Relaxed structures: CsNa2Bi

Films of CsNa2Bi were cut with (0001), (10-10) or (10-11) faces. Each has the bulk's composition, and bare surfaces. Indices refer to the conventional cell of the ordered crystal (P-3m1). The in-plane lattice was held at the bulk's, and all atoms relaxed.

The (0001) surface of CsNa2Bi (P-3m1), 11.4 Å film, relaxed in HSE06:
8
Lattice="5.6082 0 0 -2.8041 4.8568 0 0 0 21.9973" pbc="T T F"
Cs 0 3.238 6.394
Bi 2.804 1.619 8.588
Na 0 0 8.942
Na 0 3.238 10.191
Na 2.804 1.619 11.807
Na 0 0 13.055
Bi 0 3.238 13.409
Cs 2.804 1.619 15.603

The (0001) surface of CsNa2Bi (P-3m1), 11.4 Å film, relaxed in PBEsol:
8
Lattice="5.5754 0 0 -2.7877 4.8284 0 0 0 21.9973" pbc="T T F"
Cs 0 3.219 6.437
Bi 2.788 1.609 8.59
Na 0 0 8.963
Na 0 3.219 10.201
Na 2.788 1.609 11.796
Na 0 0 13.035
Bi 0 3.219 13.407
Cs 2.788 1.609 15.561

The (0001) surface of CsNa2Bi (P-3m1), 11.4 Å film, relaxed in r2SCAN:
8
Lattice="5.6118 0 0 -2.8059 4.8599 0 0 0 21.9973" pbc="T T F"
Cs 0 3.24 6.38
Bi 2.806 1.62 8.599
Na 0 0 8.93
Na 0 3.24 10.182
Na 2.806 1.62 11.815
Na 0 0 13.068
Bi 0 3.24 13.399
Cs 2.806 1.62 15.617

The (10-10) surface of CsNa2Bi (P-3m1), 9.7 Å film, relaxed in HSE06:
16
Lattice="5.6082 0 0 0 11.7598 0 0 0 21.0473" pbc="T T F"
Cs 0 0.956 5.956
Na 0 7.056 6.986
Na 2.804 4.722 7.347
Bi 0 9.82 8.216
Bi 0 4.162 8.478
Na 2.804 8.811 9.095
Cs 2.804 0.998 9.172
Na 0 7.089 10.306
Na 2.804 4.67 10.742
Cs 0 10.761 11.876
Na 0 2.949 11.953
Bi 2.804 7.598 12.57
Bi 2.804 1.94 12.831
Na 0 7.038 13.7
Na 2.804 4.704 14.061
Cs 2.804 10.804 15.091

The (10-10) surface of CsNa2Bi (P-3m1), 9.7 Å film, relaxed in PBEsol:
16
Lattice="5.5754 0 0 0 11.3712 0 0 0 21.0473" pbc="T T F"
Cs 0 0.981 5.969
Na 0 6.807 6.958
Na 2.788 4.57 7.366
Bi 0 9.528 8.245
Bi 0 3.969 8.527
Na 2.788 8.451 9.12
Cs 2.788 0.934 9.178
Na 0 6.841 10.306
Na 2.788 4.53 10.741
Na 0 2.92 11.927
Cs 0 10.438 11.869
Bi 2.788 7.402 12.52
Bi 2.788 1.843 12.802
Na 0 6.801 13.681
Na 2.788 4.564 14.089
Cs 2.788 10.39 15.079

The (10-10) surface of CsNa2Bi (P-3m1), 9.7 Å film, relaxed in r2SCAN:
16
Lattice="5.6118 0 0 0 11.5607 0 0 0 21.0473" pbc="T T F"
Cs 0 0.953 5.932
Na 0 6.921 6.95
Na 2.806 4.647 7.376
Bi 0 9.645 8.229
Bi 0 4.072 8.497
Na 2.806 8.632 9.109
Cs 2.806 0.957 9.151
Na 0 6.963 10.29
Na 2.806 4.598 10.757
Na 0 2.928 11.938
Cs 0 10.604 11.896
Bi 2.806 7.489 12.551
Bi 2.806 1.915 12.819
Na 0 6.914 13.671
Na 2.806 4.64 14.097
Cs 2.806 10.608 15.115

The (10-11) surface of CsNa2Bi (P-3m1), 8.9 Å film, relaxed in HSE06:
16
Lattice="5.6082 0 0 -2.8041 12.7224 0 0 0 21.4852" pbc="T T F"
Na 0 5.39 5.974
Bi 2.804 4.989 7.22
Na 2.804 8.045 7.208
Cs 0 12.074 7.368
Cs 0 3.457 9.242
Bi 2.804 10.321 9.346
Na 0 8.027 9.395
Na 2.804 6.05 10.238
Na 0 10.559 11.247
Bi 0 6.288 12.139
Na 2.804 8.582 12.091
Cs 0 0.43 12.243
Cs 2.804 4.535 14.117
Na 0 8.564 14.277
Bi 0 11.62 14.265
Na 2.804 11.219 15.511

The (10-11) surface of CsNa2Bi (P-3m1), 8.9 Å film, relaxed in PBEsol:
16
Lattice="5.5754 0 0 -2.7877 12.3538 0 0 0 21.4852" pbc="T T F"
Na 0 5.245 6.005
Na 2.788 7.876 7.223
Bi 2.788 4.817 7.274
Cs 0 11.898 7.427
Cs 0 3.274 9.231
Na 0 7.726 9.371
Bi 2.788 10.131 9.36
Na 2.788 5.815 10.294
Na 0 10.313 11.191
Bi 0 5.997 12.125
Na 2.788 8.401 12.114
Cs 0 0.5 12.255
Cs 2.788 4.229 14.058
Bi 0 11.311 14.212
Na 0 8.252 14.262
Na 2.788 10.883 15.48

The (10-11) surface of CsNa2Bi (P-3m1), 8.9 Å film, relaxed in r2SCAN:
16
Lattice="5.6118 0 0 -2.8059 12.5406 0 0 0 21.4852" pbc="T T F"
Na 0 5.29 5.982
Bi 2.806 4.905 7.238
Na 2.806 7.964 7.21
Cs 0 12.052 7.356
Cs 0 3.318 9.234
Bi 2.806 10.23 9.35
Na 0 7.886 9.387
Na 2.806 5.916 10.278
Na 0 10.456 11.208
Bi 0 6.142 12.136
Na 2.806 8.486 12.098
Cs 0 0.513 12.251
Cs 2.806 4.32 14.129
Bi 0 11.467 14.247
Na 0 8.408 14.275
Na 2.806 11.082 15.503
